Relaxed structures from a DFT study of a free-standing (101) film of 3 cation layers cut from tetragonal (P42/nmc) HfO2; indexed on a 3.6 × 3.6 × 5.2 Å cell, with 4 H2O taken up on each face per 45 Å² cell

They can include metastable forms, forms that only their symmetry keeps from distorting, and reference structures, such as a clean host or a free molecule. Many lattices were held, and may come from another functional. Learned potentials proposed many of the starting structures, and made any amorphous part.

A film (16 H, 12 Hf and 32 O atoms), relaxed in r2SCAN+rVV10:
60
Lattice="7.1306 0 0 3.5653 6.2695 0 0 0 25.6" pbc="T T F"
H 1.78 1.145 6.99
H 5.345 1.144 6.987
H 2.809 3.206 7.467
H 4.318 3.205 7.466
H 6.375 3.21 7.464
H 7.884 3.206 7.466
O 3.564 3.835 7.559
O 7.131 3.838 7.557
O 1.78 1.826 7.666
O 5.347 1.825 7.663
H 3.563 6.12 7.867
H 7.128 6.119 7.867
O 3.563 0.003 8.817
O 7.128 0.003 8.817
O 5.347 3.57 9.522
O 8.912 3.57 9.524
Hf 1.782 1.405 9.728
Hf 5.347 1.405 9.724
Hf 3.565 4.419 9.912
Hf 7.129 4.42 9.912
O 3.565 2.076 10.426
O 7.129 2.075 10.427
O 5.346 5.836 10.69
O 8.91 5.838 10.69
O 3.563 4.312 11.916
O 7.129 4.311 11.916
O 1.781 1.651 12.257
O 5.347 1.65 12.261
Hf 5.347 5.675 12.743
Hf 8.912 5.675 12.743
Hf 3.564 2.447 12.859
Hf 7.129 2.447 12.858
O 3.564 0.202 13.342
O 7.13 0.202 13.344
O 5.346 3.811 13.686
O 8.912 3.81 13.685
O 3.564 2.286 14.912
O 7.128 2.286 14.911
O 5.347 6.048 15.175
O 8.912 6.047 15.175
Hf 5.348 3.703 15.689
Hf 8.913 3.705 15.689
Hf 3.565 0.448 15.876
Hf 7.13 0.448 15.874
O 3.565 4.553 16.078
O 7.13 4.553 16.078
O 5.346 1.85 16.784
O 1.78 1.851 16.784
H 1.78 2.003 17.733
H 5.347 2.003 17.734
O 3.563 0.029 17.937
O 7.129 0.028 17.936
O 5.348 4.287 18.043
O 8.913 4.289 18.042
H 4.592 4.915 18.136
H 6.101 4.919 18.135
H 8.157 4.916 18.136
H 9.666 4.921 18.133
H 3.562 0.71 18.613
H 7.127 0.71 18.611

A film (16 H, 12 Hf and 32 O atoms), relaxed in r2SCAN+rVV10:
60
Lattice="7.1306 0 0 3.5653 6.2695 0 0 0 27.4" pbc="T T F"
H 6.706 3.269 7.01
O 6.566 2.984 7.916
H 7.428 2.58 8.206
H 1.747 0.831 8.296
H 5.666 1.649 8.669
H 2.868 2.795 8.691
H 4.373 3.355 8.659
O 1.616 1.65 8.786
O 3.461 3.565 8.902
H 3.847 0.063 9.43
O 5.379 1.033 9.368
H 6.737 0.016 9.592
O 6.685 5.975 9.975
O 3.855 5.931 10.212
O 8.561 3.471 10.603
Hf 1.637 1.222 10.849
O 5.287 3.543 10.973
Hf 3.254 4.162 11.134
Hf 5.28 1.484 11.361
Hf 6.991 4.499 11.397
O 3.346 2.043 11.507
O 8.783 5.749 11.912
O 7.167 1.851 11.995
O 5.626 5.955 12.291
O 3.307 4.167 13.152
O 7.3 4.202 13.415
O 5.133 1.679 13.55
Hf 8.897 5.555 14.014
O 1.822 1.727 14.12
Hf 6.996 2.318 14.268
Hf 5.425 5.859 14.287
O 7.05 0.189 14.475
Hf 3.543 2.635 14.498
O 3.721 0.134 15.021
O 5.278 3.907 15.048
O 9.228 4.058 15.391
O 6.918 2.239 16.286
O 3.787 2.389 16.548
O 5.252 6.207 16.573
Hf 5.445 3.73 17.098
O 9.054 6.187 17.098
Hf 3.53 0.471 17.251
Hf 9.13 4.03 17.391
O 7.161 4.641 17.535
Hf 7.222 0.673 17.703
O 3.824 4.664 17.91
O 1.747 2.076 18.253
O 5.815 2.281 18.591
H 2.023 1.943 19.171
O 3.689 0.488 19.316
H 5.933 2.827 19.394
H 4.341 1.158 19.572
O 8.89 4.648 19.598
H 8.196 5.361 19.58
O 0.206 0.227 19.718
H 9.698 5.163 19.83
H 4.876 5.042 20.118
O 5.655 4.474 20.281
H 6.366 5.129 20.289
H 7.232 0.906 20.39
